Relaxed structures: In(101) on Mo2N(101) (anti-anatase structure)

The metal film is strained to fit the substrate, and the learned potential PET-MAD placed it. DFT then relaxed the substrate's upper half and the film's two nearest planes, with the rest of the film rigid.

The substrate's slab alone (60 Mo and 30 N atoms), relaxed in r2SCAN+rVV10:
90
Lattice="-8.1097 3.8392 0 -0.489 -11.5177 0 0 0 31.474" pbc="T T F"
N -8.086 -5.582 5.5
N -3.122 -5.582 5.5
N -6.269 -1.743 5.5
N -1.305 -1.743 5.5
N -4.451 2.096 5.5
Mo -4.032 -7.499 5.693
Mo -7.178 -3.659 5.693
Mo -2.215 -3.659 5.693
Mo -5.361 0.18 5.693
Mo -0.397 0.18 5.693
N -5.716 -6.705 6.407
N -0.752 -6.705 6.407
N -3.898 -2.866 6.407
N -7.044 0.973 6.407
N -2.081 0.973 6.407
Mo -1.616 -8.648 6.519
Mo -4.762 -4.809 6.519
Mo -7.908 -0.969 6.519
Mo -2.945 -0.969 6.519
Mo -6.091 2.87 6.519
Mo -7.304 -5.95 7.386
Mo -2.34 -5.95 7.386
Mo -5.486 -2.111 7.386
Mo -0.522 -2.111 7.386
Mo -3.668 1.728 7.386
Mo -4.649 -7.211 8.244
Mo -7.795 -3.372 8.244
Mo -2.832 -3.372 8.244
Mo -5.978 0.467 8.244
Mo -1.014 0.467 8.244
Mo -2.126 -8.403 9.161
N -6.294 -6.433 9.241
N -1.331 -6.432 9.241
Mo -5.272 -4.564 9.161
Mo -0.308 -4.564 9.161
N -4.476 -2.593 9.241
Mo -3.454 -0.725 9.161
N -7.623 1.246 9.241
N -2.659 1.246 9.241
Mo -6.6 3.115 9.161
N -3.81 -7.596 10.17
Mo -7.953 -5.634 10.222
Mo -2.989 -5.634 10.222
N -6.956 -3.756 10.17
N -1.993 -3.756 10.17
Mo -6.135 -1.795 10.222
Mo -1.172 -1.795 10.222
N -5.139 0.083 10.17
N -0.175 0.083 10.17
Mo -4.318 2.044 10.222
Mo -2.325 -10.626 11.17
Mo -5.499 -6.792 11.165
Mo -0.512 -6.786 11.16
Mo -3.672 -2.933 11.173
Mo -6.799 0.882 11.19
Mo -2.77 -8.125 11.957
Mo -0.928 -4.279 11.958
Mo -5.907 -4.247 12.024
Mo -4.089 -0.394 12.001
Mo -7.228 3.41 12.013
Mo -3.571 -5.361 12.791
N -4.494 -7.317 12.882
N -7.617 -3.5 12.936
N -2.634 -3.487 12.873
Mo -1.752 -1.489 12.917
Mo -4.921 2.329 12.93
Mo -0.45 -9.162 13.01
Mo -6.755 -1.557 13.042
N -5.829 0.299 12.96
N -0.784 0.351 12.958
Mo -1.16 -6.55 13.928
Mo -5.88 -6.319 14.032
Mo -4.195 -2.931 14.033
Mo -2.41 1.034 13.993
Mo -7.242 1.188 14.138
Mo -1.497 -3.81 14.53
Mo -3.444 -7.718 14.561
Mo -4.754 -0.181 14.65
Mo -8.253 -7.614 14.688
Mo -6.839 -3.893 14.768
Mo -1.149 -9.133 15.434
N -5.2 -4.718 15.395
Mo -2.165 -1.465 15.393
Mo -3.38 -5.389 15.512
Mo -7.461 -1.513 15.495
Mo -4.899 2.189 15.502
N -3.222 -9.281 15.747
N -4.044 -1.66 15.691
N -6.868 2.454 15.659
N -1.31 -5.395 15.789

The strained film alone (40 In atoms), relaxed in r2SCAN+rVV10:
40
Lattice="-8.1097 3.8392 0 -0.489 -11.5177 0 0 0 31.474" pbc="T T F"
In -0.55 -2.433 16.632
In -7.166 -5.845 17.686
In -5.486 -3.307 17.775
In -1.214 -7.387 17.923
In -2.617 -4.334 17.92
In -4.148 -0.432 17.908
In -5.885 2.16 17.925
In -4.3 -7.014 17.951
In -7.435 -0.955 17.997
In -1.039 0.188 17.976
In -1.031 -3.161 20.4
In -1.29 -9.186 20.475
In -4.486 -8.791 20.507
In -7.287 3.226 20.511
In -2.799 -5.949 20.603
In -6.036 -5.612 20.558
In -4.308 -2.871 20.558
In -7.664 -2.659 20.569
In -2.555 -0.227 20.615
In -5.916 0.118 20.553
In -1.316 -11.022 23.104
In -2.84 -7.951 23.104
In -6.133 -7.567 23.104
In -1.071 -5.263 23.104
In -4.364 -4.879 23.104
In -7.657 -4.495 23.104
In -2.595 -2.192 23.104
In -5.888 -1.808 23.104
In -4.119 0.879 23.104
In -7.412 1.263 23.104
In -2.765 -9.982 25.804
In -0.997 -7.295 25.804
In -4.289 -6.911 25.804
In -7.582 -6.527 25.804
In -2.521 -4.224 25.804
In -5.813 -3.84 25.804
In -0.752 -1.536 25.804
In -4.045 -1.152 25.804
In -7.338 -0.768 25.804
In -5.569 1.919 25.804

The substrate's slab alone (60 Mo and 30 N atoms), relaxed in r2SCAN+rVV10:
90
Lattice="-8.1097 3.8392 0 -0.489 -11.5177 0 0 0 31.474" pbc="T T F"
N -8.086 -5.582 5.5
N -3.122 -5.582 5.5
N -6.269 -1.743 5.5
N -1.305 -1.743 5.5
N -4.451 2.096 5.5
Mo -4.032 -7.499 5.693
Mo -7.178 -3.659 5.693
Mo -2.215 -3.659 5.693
Mo -5.361 0.18 5.693
Mo -0.397 0.18 5.693
N -5.716 -6.705 6.407
N -0.752 -6.705 6.407
N -3.898 -2.866 6.407
N -7.044 0.973 6.407
N -2.081 0.973 6.407
Mo -1.616 -8.648 6.519
Mo -4.762 -4.809 6.519
Mo -7.908 -0.969 6.519
Mo -2.945 -0.969 6.519
Mo -6.091 2.87 6.519
Mo -7.304 -5.95 7.386
Mo -2.34 -5.95 7.386
Mo -5.486 -2.111 7.386
Mo -0.522 -2.111 7.386
Mo -3.668 1.728 7.386
Mo -4.649 -7.211 8.244
Mo -7.795 -3.372 8.244
Mo -2.832 -3.372 8.244
Mo -5.978 0.467 8.244
Mo -1.014 0.467 8.244
Mo -2.126 -8.403 9.161
N -6.294 -6.433 9.241
N -1.331 -6.432 9.241
Mo -5.272 -4.564 9.161
Mo -0.308 -4.564 9.161
N -4.476 -2.593 9.241
Mo -3.454 -0.725 9.161
N -7.623 1.246 9.241
N -2.659 1.246 9.241
Mo -6.6 3.115 9.161
N -3.81 -7.596 10.17
Mo -7.953 -5.634 10.222
Mo -2.989 -5.634 10.222
N -6.956 -3.756 10.17
N -1.993 -3.756 10.17
Mo -6.135 -1.795 10.222
Mo -1.172 -1.795 10.222
N -5.139 0.083 10.17
N -0.175 0.083 10.17
Mo -4.318 2.044 10.222
Mo -2.333 -10.613 11.166
Mo -5.479 -6.774 11.166
Mo -0.516 -6.774 11.166
Mo -3.662 -2.935 11.166
Mo -6.808 0.904 11.166
Mo -7.72 -8.09 11.987
Mo -2.756 -8.09 11.987
Mo -5.902 -4.251 11.987
Mo -0.939 -4.25 11.987
Mo -4.085 -0.411 11.987
Mo -0.433 -9.194 12.934
N -4.466 -7.336 12.925
Mo -3.579 -5.354 12.934
N -7.612 -3.497 12.925
N -2.648 -3.497 12.925
Mo -6.726 -1.515 12.934
Mo -1.762 -1.515 12.934
N -5.794 0.342 12.925
N -0.831 0.342 12.925
Mo -4.908 2.324 12.934
Mo -5.998 -6.593 14.033
Mo -1.034 -6.593 14.033
Mo -4.18 -2.754 14.033
Mo -7.327 1.085 14.033
Mo -2.363 1.085 14.033
Mo -8.365 -7.726 14.633
Mo -3.401 -7.726 14.633
Mo -6.547 -3.887 14.633
Mo -1.584 -3.887 14.633
Mo -4.73 -0.048 14.633
Mo -0.831 -9.13 15.433
Mo -3.977 -5.291 15.433
Mo -7.123 -1.452 15.433
Mo -2.16 -1.452 15.433
Mo -5.306 2.388 15.433
N -2.743 -9.212 15.699
N -5.889 -5.373 15.699
N -0.925 -5.373 15.699
N -4.071 -1.533 15.699
N -7.217 2.306 15.699

The strained film alone (40 In atoms), relaxed in r2SCAN+rVV10:
40
Lattice="-8.1097 3.8392 0 -0.489 -11.5177 0 0 0 31.474" pbc="T T F"
In -3.634 -9.833 18.03
In -1.865 -7.146 18.03
In -5.158 -6.762 18.03
In -8.451 -6.378 18.03
In -3.389 -4.075 18.03
In -6.682 -3.691 18.03
In -1.62 -1.387 18.031
In -4.913 -1.003 18.031
In -8.206 -0.619 18.031
In -6.437 2.068 18.03
In -1.809 -9.139 20.704
In -5.102 -8.755 20.704
In -3.334 -6.068 20.704
In -6.626 -5.684 20.704
In -1.565 -3.38 20.704
In -4.858 -2.996 20.704
In -8.151 -2.612 20.704
In -3.089 -0.309 20.704
In -6.382 0.075 20.704
In -7.906 3.147 20.704
In -3.281 -8.11 23.263
In -6.574 -7.726 23.263
In -1.512 -5.423 23.263
In -4.805 -5.039 23.263
In -8.098 -4.655 23.263
In -3.036 -2.351 23.263
In -6.329 -1.967 23.263
In -1.268 0.336 23.263
In -4.561 0.72 23.263
In -7.853 1.104 23.263
In -3.207 -10.142 25.962
In -1.438 -7.454 25.962
In -4.731 -7.07 25.962
In -8.023 -6.686 25.962
In -2.962 -4.383 25.962
In -6.255 -3.999 25.962
In -1.193 -1.695 25.962
In -4.486 -1.311 25.962
In -7.779 -0.927 25.962
In -6.01 1.76 25.962
